Relaxed structures: Fd-3m Bi2Ir2O7(100) on Fm-3m Cu(100)

1 cell of Bi2Ir2O7(100) on 8 of Cu(100), with [01-1] along [001]; the film is strained by −2.1% and −2.1% in the plane and +2.1% along its normal. The learned potential PET-MAD placed the film on the substrate, for up to three pairs of terminations. DFT then relaxed up to 6 Å on each side of the interface, with the rest of the substrate held and the rest of the film rigid, and the same atoms of each slab alone.

The interface (10 Bi, 56 Cu, 10 Ir and 35 O atoms), relaxed in r2SCAN+rVV10:
111
Lattice="5.0479 5.0479 0 -5.0479 5.0479 0 0 0 38.4" pbc="T T F"
Cu 0 2.523 6.614
Cu -2.524 5.047 6.614
Cu 0 5.047 6.614
Cu 2.524 5.047 6.614
Cu -2.524 7.571 6.614
Cu 0 7.571 6.614
Cu 2.524 7.571 6.614
Cu 0 10.095 6.614
Cu 1.261 1.261 8.332
Cu -1.263 3.784 8.332
Cu 1.261 3.784 8.332
Cu 3.785 3.785 8.332
Cu -1.263 6.308 8.332
Cu 1.261 6.308 8.332
Cu 3.785 6.308 8.332
Cu 1.261 8.832 8.332
Cu 0.001 0.001 10.109
Cu -2.523 2.525 10.109
Cu 0.001 2.525 10.109
Cu 2.525 2.525 10.109
Cu -2.523 5.049 10.109
Cu 0.001 5.049 10.109
Cu 2.525 5.049 10.109
Cu 0.001 7.573 10.109
Cu -1.262 1.262 11.863
Cu 1.262 1.262 11.863
Cu -3.786 3.786 11.863
Cu -1.262 3.786 11.863
Cu 1.262 3.786 11.863
Cu 3.786 3.786 11.863
Cu -1.262 6.31 11.863
Cu 1.262 6.31 11.863
Cu 0 0 13.621
Cu -2.532 2.532 13.633
Cu -0.023 2.532 13.63
Cu 2.523 2.524 13.639
Cu -2.518 5.026 13.623
Cu -0.005 5.053 13.615
Cu 2.515 5.07 13.63
Cu 0.022 7.566 13.623
Cu -3.8 6.284 15.335
Cu -1.236 8.847 15.336
Cu -3.755 3.754 15.449
Cu 1.206 3.841 15.386
Cu -1.218 6.265 15.399
Cu 3.745 6.349 15.408
Cu -1.276 3.801 15.482
Cu 1.246 6.323 15.482
Cu -2.504 7.551 16.945
Cu -0.03 0.03 17.147
Cu -0.004 2.468 17.087
Cu 2.58 5.051 17.088
Cu -2.571 5.102 17.179
Cu -0.055 7.617 17.179
Cu -2.501 2.5 17.375
Cu -0.066 5.113 17.365
Ir 1.139 8.954 18.951
Bi 1.735 3.308 19.227
O 0.205 4.839 19.269
O -2.551 2.551 19.633
O 0.198 2.123 20.294
O 2.92 4.848 20.294
O -3.012 4.989 20.344
O 0.052 8.061 20.338
O -2.343 7.389 20.92
Bi -1.224 3.749 21.103
Bi 1.298 6.272 21.102
Ir -3.733 6.246 21.657
Ir -1.201 8.78 21.655
O 2.621 7.471 22.436
O 0.031 10.063 22.483
O 0.526 2.45 22.924
O 2.595 4.525 22.92
O -2.498 5.381 22.936
O -0.331 7.544 22.928
O 0.066 4.987 23.357
Bi 3.816 6.27 24.081
Bi 1.348 8.741 24.09
Ir 1.312 3.738 24.176
Ir -1.18 6.234 24.167
O -2.459 7.509 24.997
O 0.062 2.901 25.448
O 2.142 4.984 25.448
O -2.012 4.984 25.452
O 0.061 7.069 25.451
O 0.062 10.031 25.455
O -2.46 2.461 25.903
Ir -1.175 3.744 26.74
Ir 1.319 6.243 26.741
Bi -3.673 6.295 26.794
Bi -1.224 8.748 26.856
O 0.069 4.997 27.559
O -0.343 2.476 28.026
O -2.442 4.579 28.028
O 2.633 5.45 27.991
O 0.528 7.559 27.989
O -2.488 7.479 28.331
O 0.051 10.024 28.485
Ir -1.181 1.241 29.284
Ir -3.681 3.745 29.283
Bi 1.245 3.707 29.719
Bi -1.215 6.169 29.712
O -2.37 2.554 30.016
O -0.024 2.107 30.675
O -2.812 4.901 30.675
O 3.036 5.219 30.711
O 0.293 7.969 30.711
O -2.293 7.682 31.148
O -0.102 4.816 31.268
Ir -0.994 8.981 31.558
Bi -1.518 3.408 31.803

The strained slab of Fd-3m Bi2Ir2O7(100) alone (10 Bi, 10 Ir and 35 O atoms), relaxed in r2SCAN+rVV10:
55
Lattice="5.0479 5.0479 0 -5.0479 5.0479 0 0 0 25.92" pbc="T T F"
Bi 1.67 3.37 6.636
O 0.249 4.79 7.142
O 2.272 7.817 7.372
O -2.759 5.408 7.641
O -0.366 7.809 7.635
O 0.105 2.104 7.73
O 2.935 4.939 7.729
Ir 0.909 9.185 7.712
O 2.315 2.728 8.568
Bi -1.133 3.702 8.654
Bi 1.336 6.177 8.653
Ir -3.78 6.268 9.141
Ir -1.225 8.824 9.138
O 5.025 5.066 10.088
O 2.62 7.462 10.127
O 0.442 2.457 10.415
O 2.585 4.603 10.41
O -2.531 5.426 10.44
O -0.377 7.575 10.431
O 0.047 5.002 10.844
Bi 3.774 6.307 11.643
Bi 1.334 8.754 11.575
Ir 1.299 3.748 11.67
Ir -1.202 6.254 11.67
O -2.47 7.516 12.506
O 0.052 2.908 12.957
O -2.023 4.992 12.961
O 2.132 4.991 12.957
O 0.051 7.076 12.96
O 0.052 10.038 12.964
O 2.577 7.516 13.412
Ir -1.185 3.751 14.249
Ir 1.309 6.25 14.25
Bi -3.683 6.302 14.303
Bi -1.234 8.755 14.365
O 0.059 5.004 15.068
O -0.353 2.483 15.535
O -2.453 4.586 15.537
O 2.623 5.457 15.5
O 0.518 7.566 15.498
O -2.499 7.486 15.84
O 0.041 10.031 15.994
Ir -1.191 1.248 16.793
Ir -3.691 3.752 16.792
Bi 1.235 3.714 17.228
Bi -1.225 6.176 17.221
O -2.38 2.561 17.525
O -0.034 2.114 18.184
O -2.822 4.908 18.184
O 3.026 5.226 18.22
O 0.283 7.976 18.22
O -2.304 7.689 18.657
O -0.113 4.823 18.777
Ir -1.005 8.988 19.067
Bi -1.528 3.415 19.312
